Relaxed surfaces of In2Ta3S6 (P-62m)

Miller indices refer to the conventional cell with roughly a = 5.8 Å, c = 7.9 Å. A slab's termination, or an adsorbate's site, needn't be the most stable one. Unless it was free, the lattice is the bulk crystal's, which may come from another functional.

A (0001) slab (4 In, 12 S and 6 Ta atoms), relaxed in r2SCAN+rVV10 with the first 8 atoms held:
22
Lattice="5.7741 0 0 -2.887 5.0005 0 0 0 28.3702" pbc="T T F"
In 2.887 1.667 12.975
In 0 3.334 12.975
S 1.917 0 15.395
S -0.959 1.66 15.395
S 1.928 3.34 15.395
Ta 0 0 16.948
Ta 2.887 1.667 16.948
Ta 0 3.334 16.948
S 1.927 0 7.525
S -0.963 1.669 7.525
S 1.924 3.332 7.525
Ta 0 0 9.052
Ta 2.887 1.667 9.058
Ta 0 3.334 9.058
S 1.915 0 10.623
S -0.958 1.659 10.623
S 1.929 3.342 10.623
S 1.9 0 18.523
S -0.95 1.646 18.523
S 1.937 3.355 18.523
In 2.887 1.667 20.587
In 0 3.334 20.587
